Relaxed structures from a DFT study of these cases:
- a Si dangling bond (backed by three N) with P in place of the Si near the interface of SiO2 on Si3N4
- a Si dangling bond (backed by three N) near the interface of SiO2 on Si3N4

They can include metastable forms and reference structures, such as a clean host or a free molecule. Learned potentials proposed many of the starting structures, and made any amorphous part.

A periodic cell (H10N81O75PSi96, charge +2), relaxed in r2SCAN:
263
Lattice="11.3 0 0 0 11.3 0 0.0291 0.0511 25.4063" pbc="T T T"
O 6.304 10.141 0.134
Si 6.881 8.624 0.229
N 1.805 6.468 0.331
Si 3.212 9.727 0.294
O 10.521 10.586 0.305
O 8.992 5.894 0.381
N 10.725 7.865 0.425
Si 9.641 2.247 0.657
O 4.996 5.938 0.8
N 4.192 8.365 0.806
O 11.083 2.951 0.938
N 1.678 9.263 0.873
Si 1.156 2.022 1.046
Si 6.117 4.803 1.067
N 3.775 11.141 1.095
N 8.302 3.082 1.257
Si 3.48 3.829 1.319
Si 5.509 10.912 1.269
Si 10.02 6.614 1.393
N 6.259 1.037 1.613
O 2.553 2.544 1.683
N 5.089 3.516 1.729
N 9.271 0.864 1.827
N 6.638 7.972 1.836
Si 1.542 6.135 1.948
Si 10.631 11.118 1.859
Si 7.775 1.584 2.046
N 11.217 5.517 1.998
N 0.672 0.89 2.217
N 2.73 4.969 2.341
N 7.111 5.273 2.427
Si 5.029 8.404 2.358
Si 1.307 9.19 2.564
Si 5.522 2.16 2.721
Si 8.038 3.878 2.754
N 5.196 10.049 2.792
Si 7.407 6.911 2.924
N 9.155 7.085 2.92
H 10.272 9.052 2.919
N 10.984 9.772 2.853
Si 3.752 11.025 2.886
N 1.489 7.544 3.071
N 7.091 2.54 3.397
Si 10.985 4.628 3.438
H 3.661 6.846 3.45
N 2.381 10.184 3.512
N 4.308 1.266 3.641
N 9.478 3.88 3.711
N 4.424 7.465 3.685
Si 0.702 1.707 3.82
N 0.876 3.439 3.751
Si 2.388 4.247 3.847
H 9.681 1.613 3.898
N 10.458 1.318 4.465
Si 9.683 6.739 4.551
N 6.851 7.273 4.605
N 2.427 5.672 4.741
N 11.175 5.999 4.654
Si 1.356 6.926 4.71
N 1.944 1.146 4.91
N 3.426 3.521 5.006
Si 3.517 1.857 5.107
Si 1.884 10.718 5.087
H 7.396 2.42 5.193
Si 5.24 7.155 5.157
N 8.522 5.538 5.254
Si 9.041 3.929 5.41
N 0.321 10.399 5.677
Si 10.278 0.308 5.769
N 9.266 7.797 5.863
N 8.039 2.676 5.956
Si 3.295 4.975 5.972
N 4.86 5.651 6.047
Si 7.81 6.844 5.984
N 1.847 7.708 6.209
N 3.069 10.149 6.236
H 10.917 4.898 6.295
N 8.912 10.692 6.281
H 5.544 10.646 6.451
N 10.216 4.227 6.609
N 5.062 8.242 6.552
N 4.17 1.53 6.693
Si 3.342 8.532 6.783
Si 9.292 9.102 6.912
Si 4.271 11.131 6.985
N 10.742 0.87 7.294
N 2.257 5.179 7.382
N 7.001 6.552 7.439
Si 0.362 10.651 7.374
Si 5.786 5.264 7.464
Si 7.443 2.484 7.551
N 6.047 3.54 7.66
Si 1.812 6.81 7.736
N 7.693 9.167 7.759
Si 7.972 10.907 7.758
N 6.785 0.871 7.931
Si 6.333 8.136 7.887
N 10.751 9.313 7.974
Si 4.65 2.549 8.097
N 1.624 0.217 8.163
N 0.543 3.185 8.288
Si 10.213 3.816 8.253
N 3.159 7.706 8.324
Si 0.515 1.5 8.412
N 8.904 2.733 8.507
Si 1.943 4.084 8.649
N 4.203 10.843 8.714
N 3.233 3.086 8.89
N 4.88 5.544 8.867
N 0.574 6.978 8.949
N 8.879 11.192 9.193
Si 5.65 0.376 9.256
Si 0.231 8.628 9.316
Si 4.283 7.021 9.46
N 5.604 8.151 9.478
Si 2.59 10.982 9.454
Si 9.389 1.494 9.61
N 10.176 4.91 9.568
H 5.231 4.98 9.634
N 5.078 1.867 9.717
N 1.679 9.548 9.888
N 11.083 1.298 9.975
H 9.305 4.949 10.08
N 1.665 4.835 10.183
Si 0.22 5.767 10.193
N 6.471 10.652 10.296
Si 3.556 2.309 10.441
N 2.401 1.002 10.687
Si 8.051 11.191 10.692
N 10.9 8.699 10.932
Si 5.863 9.149 10.857
N 8.427 1.594 11.001
N 3.826 6.502 11.042
Si 0.642 0.883 11.399
Si 2.895 5.026 11.377
Si 1.205 9.223 11.507
N 3.655 3.492 11.723
P 9.936 7.552 11.702
N 11.147 6.325 11.835
O 7.051 8.752 11.924
N 4.459 9.191 11.915
N 8.714 10.761 12.238
Si 3.78 7.645 12.335
N 0.956 10.689 12.292
N 2.039 8.015 12.423
Si 9.084 1.185 12.515
N 10.787 1.616 12.606
O 2.173 5.413 12.791
O 5.622 4.749 12.905
Si 1.14 6.641 12.983
Si 7.427 9.957 13.002
N 6.089 11.083 13.029
N 9.695 8.164 13.247
Si 4.545 3.555 13.268
Si 4.613 10.264 13.333
H 10.202 9.037 13.383
O 3.264 11.148 13.534
O 5.419 2.253 13.598
O 8.052 1.642 13.697
N 4.68 7.056 13.742
O 7.504 6.755 13.82
Si 1.706 10.769 13.836
Si 6.048 5.968 13.887
Si 6.515 1.155 13.978
Si 0.126 1.919 14.152
O 1.241 3.077 14.17
O 0.81 6.906 14.544
Si 8.448 7.933 14.475
O 0.891 0.573 14.639
O 3.624 3.778 14.62
N 7.6 9.428 14.629
O 1.533 9.43 14.685
N 4.871 9.548 14.897
O 10.278 2.248 15.213
Si 4.535 7.917 15.245
O 6.252 5.178 15.292
Si 2.276 3.292 15.424
O 6.412 0.517 15.478
Si 1.537 8.035 15.491
Si 6.312 10.178 15.649
O 3.061 7.618 15.814
O 9.205 7.739 15.875
O 2.463 1.863 16.22
O 5.664 7.404 16.309
O 1.546 4.351 16.459
Si 6.374 5.976 16.696
Si 10.262 2.015 16.814
O 10.547 5.789 16.813
O 0.832 8.253 16.908
O 8.772 1.551 17.149
O 0.114 0.979 17.245
Si 9.356 6.804 17.199
O 7.87 6.136 17.293
O 6.185 9.943 17.251
Si 1.719 0.906 17.367
Si 0.239 4.666 17.421
O 1.996 10.583 17.473
O 10.6 3.373 17.587
O 5.516 5.133 17.726
Si 1.238 9.279 18.12
O 4.71 2.798 18.352
Si 7.995 1.787 18.54
O 7.306 3.254 18.582
O 9.704 7.55 18.605
Si 5.851 10.769 18.623
O 4.396 0.165 18.742
O 6.857 0.698 18.695
O 2.286 1.594 18.72
Si 5.829 3.912 18.725
O 11.113 9.747 18.739
O 0.626 5.13 18.905
Si 3.855 1.652 19.118
O 2.108 8.417 19.207
Si 9.997 8.868 19.527
O 9.076 1.492 19.697
O 8.571 9.581 19.765
O 6.042 9.839 19.94
O 5.751 4.621 20.168
O 3.853 6.565 20.202
Si 0.759 4.982 20.509
Si 2.526 7.474 20.482
O 3.953 2.118 20.661
O 1.852 3.809 20.728
Si 7.385 9.847 20.855
O 1.338 6.448 20.951
O 10.622 8.745 21.035
Si 4.851 5.609 21.075
Si 8.979 0.995 21.233
O 10.67 4.556 21.295
Si 3.154 3.24 21.502
O 7.677 11.33 21.491
O 10.25 0.068 21.609
O 2.912 8.46 21.723
O 8.962 2.415 22.023
O 4.005 4.544 21.969
O 5.807 6.528 21.98
O 7.292 8.714 22.015
Si 10.847 9.958 22.117
Si 10.05 3.55 22.448
O 1.125 10.266 22.363
O 2.678 2.448 22.808
Si 6.828 7.401 22.862
Si 2.198 9.211 22.947
O 11.284 2.664 22.99
O 8.109 6.489 23.285
O 10.132 9.448 23.479
Si 1.411 2.919 23.656
O 9.344 4.314 23.708
O 1.452 4.603 23.741
O 1.285 8.147 23.78
O 3.683 6.542 23.991
O 3.225 9.833 24.059
Si 8.338 5.355 24.429
N 6.124 7.78 24.391
Si 2.545 5.494 24.555
H 9.558 1.784 24.704
O 1.507 1.87 24.9
O 6.918 4.767 25.016
Si 4.709 7.164 25.114
Si 9.969 9.266 25.063
O 3.366 4.239 25.181
Si 1.08 7.984 25.364
O 8.455 8.893 25.375

A periodic cell (H10N81O75PSi96), relaxed in r2SCAN:
263
Lattice="11.3 0 0 0 11.3 0 0.0291 0.0511 25.4063" pbc="T T T"
O 6.298 10.149 0.138
Si 6.868 8.63 0.239
N 1.791 6.47 0.339
Si 3.209 9.735 0.307
O 10.504 10.589 0.309
O 8.997 5.9 0.366
N 10.715 7.865 0.421
Si 9.624 2.255 0.676
O 4.991 5.931 0.786
N 4.183 8.37 0.809
O 11.08 2.946 0.922
N 1.669 9.268 0.872
Si 1.15 2.017 1.048
Si 6.121 4.806 1.078
N 3.769 11.152 1.088
N 8.298 3.102 1.284
Si 3.474 3.832 1.323
Si 5.503 10.918 1.282
Si 10.006 6.618 1.407
N 6.26 1.046 1.615
O 2.552 2.54 1.668
N 5.084 3.519 1.723
N 9.256 0.868 1.814
N 6.626 7.971 1.826
Si 10.615 11.127 1.873
N 11.201 5.507 1.998
Si 1.523 6.132 1.96
Si 7.77 1.6 2.07
N 0.671 0.884 2.209
N 2.714 4.965 2.338
N 7.106 5.288 2.427
Si 5.026 8.419 2.371
Si 1.298 9.192 2.57
Si 5.513 2.163 2.725
Si 8.034 3.898 2.796
N 10.974 9.771 2.847
N 5.2 10.058 2.8
N 9.147 7.112 2.899
H 10.261 9.056 2.943
Si 3.75 11.022 2.886
Si 7.391 6.93 2.951
N 1.47 7.543 3.072
N 7.073 2.552 3.409
Si 10.975 4.615 3.451
H 3.619 6.886 3.464
N 2.376 10.182 3.51
N 4.299 1.27 3.635
N 0.874 3.425 3.739
N 9.487 3.846 3.733
N 4.399 7.486 3.685
Si 0.701 1.693 3.826
Si 2.379 4.243 3.852
H 9.713 1.851 4.084
N 10.457 1.274 4.444
Si 9.653 6.72 4.538
N 11.156 5.995 4.641
N 6.82 7.379 4.583
N 2.41 5.669 4.736
Si 1.336 6.92 4.723
N 1.948 1.137 4.905
N 3.424 3.523 5.001
Si 3.514 1.859 5.111
N 8.436 5.55 5.118
Si 1.883 10.71 5.097
H 7.403 2.457 5.202
Si 5.235 7.206 5.158
Si 9.024 4.012 5.454
N 0.318 10.396 5.674
Si 10.275 0.302 5.779
Si 7.78 6.84 5.926
N 9.262 7.775 5.855
N 8.054 2.703 5.958
Si 3.297 4.987 5.969
N 4.859 5.662 6.025
N 1.839 7.7 6.214
N 3.065 10.139 6.237
N 8.911 10.677 6.276
H 10.855 4.979 6.366
H 5.543 10.671 6.421
N 10.175 4.282 6.649
N 5.055 8.269 6.558
N 4.163 1.529 6.691
Si 3.344 8.519 6.799
Si 9.284 9.08 6.903
Si 4.272 11.126 6.974
N 10.736 0.85 7.308
N 2.263 5.172 7.381
Si 5.785 5.267 7.438
N 6.999 6.548 7.404
Si 0.351 10.633 7.381
Si 7.46 2.483 7.549
N 6.054 3.539 7.652
Si 1.808 6.798 7.747
N 7.687 9.159 7.753
Si 7.973 10.896 7.753
N 6.787 0.866 7.92
Si 6.321 8.131 7.859
N 10.748 9.288 7.969
Si 4.665 2.548 8.093
N 1.625 0.197 8.156
Si 10.247 3.787 8.246
N 0.58 3.151 8.284
N 3.15 7.693 8.331
Si 0.524 1.486 8.416
N 8.918 2.709 8.502
Si 1.947 4.062 8.64
N 4.208 10.836 8.704
N 3.259 3.09 8.89
N 4.891 5.542 8.854
N 0.568 6.959 8.957
Si 5.656 0.368 9.242
N 8.875 11.174 9.19
Si 0.22 8.609 9.327
Si 4.283 7.015 9.446
Si 2.587 10.961 9.448
N 5.606 8.144 9.468
Si 9.397 1.473 9.599
N 10.217 4.837 9.597
H 5.261 4.984 9.616
N 5.091 1.857 9.716
N 1.669 9.548 9.897
N 11.081 1.265 9.979
H 9.306 5.036 9.99
N 1.689 4.825 10.177
Si 0.23 5.738 10.208
N 6.468 10.647 10.3
Si 3.562 2.298 10.426
N 2.41 0.992 10.68
Si 8.053 11.181 10.68
Si 5.869 9.137 10.844
N 10.902 8.666 10.945
N 8.429 1.585 10.993
N 3.842 6.498 11.04
Si 0.647 0.867 11.384
Si 2.906 5.024 11.366
Si 1.177 9.215 11.504
N 3.664 3.481 11.722
P 9.874 7.501 11.661
N 11.163 6.298 11.836
O 7.045 8.743 11.929
N 4.468 9.185 11.913
N 8.716 10.757 12.231
Si 3.769 7.646 12.323
N 0.948 10.687 12.299
N 2.046 8.029 12.439
Si 9.085 1.175 12.499
N 10.786 1.609 12.605
O 2.202 5.421 12.79
O 5.628 4.74 12.912
Si 1.139 6.637 12.951
Si 7.442 9.946 12.992
N 6.095 11.074 13.035
N 9.683 8.124 13.239
Si 4.546 3.545 13.253
Si 4.617 10.254 13.319
H 10.334 8.871 13.464
O 3.268 11.134 13.544
O 5.422 2.249 13.609
O 8.058 1.637 13.694
N 4.677 7.052 13.744
O 7.491 6.75 13.846
Si 1.702 10.763 13.822
Si 6.04 5.967 13.886
Si 6.522 1.148 13.969
Si 0.128 1.913 14.137
O 1.232 3.085 14.173
O 0.821 6.896 14.532
Si 8.463 7.931 14.455
O 0.914 0.584 14.641
O 3.629 3.768 14.619
N 7.606 9.426 14.628
O 1.506 9.444 14.706
N 4.873 9.546 14.896
O 10.289 2.244 15.214
Si 4.534 7.918 15.236
O 6.234 5.174 15.3
Si 2.276 3.296 15.412
O 6.42 0.517 15.478
Si 1.535 8.029 15.47
Si 6.321 10.173 15.628
O 3.06 7.63 15.816
O 9.196 7.749 15.884
O 2.463 1.874 16.23
O 5.648 7.405 16.324
O 1.55 4.356 16.458
Si 6.365 5.981 16.692
Si 10.271 2.014 16.808
O 10.534 5.782 16.812
O 0.837 8.235 16.903
O 8.777 1.558 17.149
Si 9.347 6.806 17.19
O 6.196 9.945 17.241
O 0.113 0.972 17.255
O 7.862 6.134 17.297
Si 1.72 0.902 17.357
Si 0.24 4.669 17.41
O 1.996 10.578 17.474
O 10.613 3.368 17.59
O 5.518 5.136 17.735
Si 1.238 9.267 18.105
O 4.714 2.799 18.359
Si 8.001 1.788 18.538
O 7.31 3.255 18.592
O 9.7 7.54 18.608
Si 5.86 10.768 18.606
O 4.405 0.166 18.737
O 6.861 0.701 18.695
O 2.288 1.582 18.719
Si 5.833 3.915 18.729
O 11.115 9.734 18.733
O 0.625 5.137 18.896
Si 3.856 1.649 19.116
O 2.108 8.415 19.206
Si 9.998 8.86 19.524
O 9.082 1.487 19.694
O 8.574 9.579 19.761
O 6.047 9.841 19.929
O 5.754 4.622 20.173
O 3.847 6.561 20.2
Si 0.756 4.982 20.499
Si 2.522 7.475 20.483
O 3.947 2.115 20.66
O 1.853 3.811 20.711
Si 7.386 9.843 20.85
O 1.333 6.447 20.947
O 10.619 8.74 21.034
Si 4.848 5.612 21.077
Si 8.986 0.99 21.232
O 10.666 4.552 21.28
Si 3.147 3.241 21.499
O 7.68 11.328 21.485
O 10.254 0.061 21.603
O 2.908 8.456 21.726
O 8.966 2.413 22.015
O 4.002 4.542 21.963
O 5.799 6.537 21.975
O 7.285 8.712 22.007
Si 10.848 9.951 22.123
Si 10.048 3.554 22.447
O 1.127 10.257 22.355
O 2.666 2.453 22.801
Si 6.816 7.407 22.873
O 11.286 2.674 22.98
Si 2.197 9.205 22.96
O 8.096 6.489 23.277
O 10.133 9.452 23.482
Si 1.408 2.929 23.666
O 9.334 4.327 23.686
O 1.449 4.613 23.733
O 1.278 8.144 23.784
O 3.672 6.547 23.996
O 3.221 9.833 24.061
Si 8.331 5.361 24.432
N 6.108 7.791 24.387
Si 2.534 5.503 24.569
H 9.525 1.821 24.711
O 1.502 1.872 24.895
O 6.914 4.768 25.011
Si 4.698 7.172 25.126
Si 9.959 9.268 25.074
O 3.35 4.238 25.179
O 8.439 8.89 25.342
Si 1.071 7.989 25.376

A periodic cell (H10N81O75PSi96, charge +1, net moment 1 μB), relaxed in HSE06:
263
Lattice="11.3 0 0 0 11.3 0 0.0291 0.0511 25.4063" pbc="T T T"
O 6.302 10.151 0.148
Si 6.868 8.632 0.244
Si 3.216 9.734 0.313
O 10.499 10.589 0.325
O 9.013 5.896 0.365
N 1.793 6.474 0.354
N 10.72 7.873 0.441
Si 9.631 2.258 0.699
O 5.002 5.925 0.794
N 4.194 8.371 0.814
N 1.679 9.27 0.885
O 11.081 2.953 0.954
Si 1.155 2.034 1.065
Si 6.132 4.8 1.082
N 3.776 11.149 1.099
N 8.298 3.099 1.304
Si 3.482 3.84 1.337
Si 5.509 10.914 1.292
Si 10.01 6.619 1.409
N 6.268 1.039 1.637
O 2.552 2.556 1.696
N 5.091 3.518 1.735
N 9.266 0.877 1.834
N 6.626 7.97 1.831
Si 10.622 11.132 1.881
N 11.204 5.515 2.014
Si 1.524 6.138 1.973
Si 7.777 1.599 2.086
N 0.678 0.889 2.219
N 2.72 4.975 2.35
N 7.112 5.287 2.434
Si 5.03 8.421 2.373
Si 1.301 9.198 2.576
Si 5.52 2.161 2.732
Si 8.032 3.897 2.809
N 5.201 10.057 2.81
Si 7.391 6.927 2.949
N 9.147 7.112 2.9
H 10.271 9.06 2.934
N 10.982 9.78 2.859
Si 3.755 11.022 2.889
N 1.469 7.549 3.085
N 7.077 2.549 3.426
Si 10.976 4.621 3.461
H 3.624 6.88 3.457
N 2.38 10.186 3.521
N 4.304 1.269 3.644
N 0.871 3.428 3.75
N 9.487 3.851 3.75
N 4.395 7.487 3.685
Si 0.705 1.697 3.825
Si 2.374 4.241 3.851
H 9.725 1.878 4.089
N 10.46 1.291 4.451
Si 9.646 6.718 4.53
N 6.816 7.382 4.581
N 2.4 5.665 4.743
N 11.151 5.998 4.655
Si 1.332 6.918 4.721
N 1.95 1.143 4.911
N 3.421 3.524 5.003
Si 3.516 1.861 5.105
N 8.428 5.557 5.116
Si 1.882 10.72 5.096
H 7.423 2.459 5.205
Si 5.232 7.204 5.15
Si 9.023 4.026 5.46
N 0.313 10.417 5.679
Si 10.271 0.316 5.775
N 9.255 7.779 5.848
Si 7.774 6.848 5.918
N 8.06 2.714 5.972
Si 3.3 4.985 5.96
N 4.856 5.666 6.023
N 1.845 7.695 6.218
N 3.05 10.144 6.254
N 8.911 10.687 6.277
H 10.834 5.015 6.369
H 5.539 10.665 6.442
N 5.047 8.27 6.554
N 4.161 1.533 6.695
N 10.156 4.323 6.67
Si 3.342 8.524 6.794
Si 9.273 9.086 6.882
Si 4.263 11.131 6.976
N 10.715 0.858 7.322
N 2.272 5.167 7.384
Si 5.783 5.273 7.427
N 6.991 6.556 7.396
Si 0.341 10.651 7.376
Si 7.455 2.495 7.554
N 6.05 3.544 7.657
Si 1.83 6.79 7.733
N 7.679 9.164 7.737
Si 7.965 10.896 7.742
Si 6.313 8.133 7.837
N 6.787 0.873 7.925
N 10.746 9.294 7.961
Si 4.662 2.55 8.088
N 1.613 0.214 8.152
N 0.56 3.168 8.299
Si 10.228 3.808 8.25
N 3.148 7.698 8.335
Si 0.515 1.501 8.413
N 8.914 2.724 8.525
Si 1.943 4.063 8.636
N 4.2 10.845 8.71
N 4.893 5.54 8.847
N 3.249 3.088 8.894
N 0.575 6.956 8.951
Si 5.653 0.376 9.235
N 8.871 11.157 9.183
Si 0.249 8.612 9.275
Si 4.29 7.012 9.431
Si 2.586 10.984 9.43
N 5.607 8.144 9.455
Si 9.403 1.452 9.576
N 10.175 4.899 9.602
H 5.275 4.988 9.606
N 5.082 1.861 9.712
N 1.667 9.551 9.87
N 11.081 1.262 9.976
H 9.421 4.691 10.241
N 1.684 4.836 10.18
Si 0.232 5.741 10.173
N 6.46 10.652 10.296
Si 3.557 2.296 10.421
N 2.4 0.99 10.678
Si 8.048 11.176 10.668
Si 5.865 9.138 10.82
N 10.905 8.678 10.911
N 8.442 1.564 10.983
N 3.855 6.484 11.03
Si 0.651 0.864 11.373
Si 2.92 5.017 11.351
Si 1.229 9.224 11.48
N 3.659 3.476 11.717
P 10.08 7.567 11.758
N 11.144 6.296 11.861
O 7.057 8.742 11.895
N 4.474 9.17 11.905
N 8.714 10.738 12.229
Si 3.797 7.626 12.308
N 0.951 10.669 12.282
N 2.05 8.003 12.395
Si 9.092 1.165 12.489
N 10.793 1.587 12.598
O 2.195 5.405 12.773
O 5.62 4.728 12.912
Si 1.181 6.633 12.982
Si 7.404 9.953 12.971
N 6.081 11.073 13.016
H 9.889 9.201 13.145
N 9.693 8.197 13.22
Si 4.536 3.534 13.254
Si 4.614 10.241 13.31
O 3.269 11.121 13.514
O 5.417 2.241 13.6
O 8.05 1.631 13.664
N 4.69 7.044 13.733
O 7.511 6.735 13.799
Si 1.711 10.75 13.81
Si 6.048 5.952 13.878
Si 6.519 1.147 13.954
Si 0.124 1.887 14.141
O 1.205 3.076 14.193
O 0.839 6.901 14.536
Si 8.433 7.92 14.462
O 0.924 0.564 14.624
O 3.61 3.749 14.606
N 7.599 9.414 14.598
O 1.553 9.421 14.675
N 4.88 9.534 14.878
O 10.262 2.173 15.198
Si 4.547 7.906 15.229
O 6.269 5.174 15.285
Si 2.264 3.286 15.422
O 6.43 0.505 15.452
Si 1.557 8.037 15.484
Si 6.314 10.173 15.624
O 3.077 7.613 15.805
O 9.199 7.709 15.849
O 2.451 1.867 16.232
O 5.673 7.393 16.296
O 1.555 4.359 16.455
Si 6.38 5.968 16.688
Si 10.262 1.996 16.801
O 10.555 5.799 16.819
O 0.857 8.256 16.901
O 8.777 1.547 17.163
Si 9.354 6.802 17.194
O 6.183 9.949 17.228
O 0.118 0.978 17.259
O 7.871 6.133 17.29
Si 1.721 0.904 17.376
Si 0.243 4.663 17.408
O 10.597 3.375 17.527
O 1.994 10.584 17.487
O 5.526 5.113 17.708
Si 1.246 9.273 18.125
O 4.714 2.8 18.38
Si 8.001 1.783 18.551
O 7.308 3.246 18.594
O 9.69 7.559 18.592
Si 5.86 10.766 18.609
O 4.409 0.168 18.74
O 6.865 0.691 18.682
O 2.297 1.585 18.725
Si 5.837 3.912 18.732
O 11.118 9.725 18.741
O 0.617 5.091 18.9
Si 3.861 1.647 19.133
O 2.118 8.415 19.208
Si 9.994 8.864 19.534
O 9.072 1.486 19.709
O 8.569 9.573 19.766
O 6.051 9.835 19.921
O 5.766 4.651 20.155
O 3.851 6.569 20.212
Si 0.76 4.968 20.505
Si 2.522 7.474 20.49
O 3.946 2.103 20.676
O 1.865 3.811 20.725
O 1.329 6.442 20.921
Si 7.381 9.84 20.855
O 10.61 8.742 21.041
Si 4.858 5.618 21.078
Si 8.982 0.985 21.245
O 10.673 4.542 21.284
Si 3.155 3.238 21.512
O 7.674 11.325 21.485
O 10.244 0.051 21.612
O 2.89 8.453 21.734
O 8.978 2.404 22.027
O 4.024 4.534 21.951
O 5.804 6.537 21.98
O 7.276 8.711 22.008
Si 10.843 9.946 22.137
O 1.119 10.252 22.363
Si 10.053 3.551 22.455
O 2.674 2.463 22.818
Si 6.817 7.406 22.878
O 11.295 2.687 22.999
Si 2.191 9.206 22.971
O 8.094 6.49 23.285
O 10.135 9.45 23.498
Si 1.417 2.945 23.68
O 9.33 4.33 23.682
O 1.462 4.623 23.745
O 1.278 8.149 23.801
O 3.676 6.546 24.016
O 3.215 9.835 24.07
Si 8.336 5.361 24.435
N 6.113 7.791 24.394
Si 2.54 5.508 24.588
H 9.538 1.831 24.732
O 1.508 1.9 24.916
O 6.928 4.763 25.024
Si 4.709 7.168 25.137
Si 9.959 9.269 25.088
O 3.349 4.241 25.198
Si 1.075 7.994 25.39
O 8.441 8.889 25.36
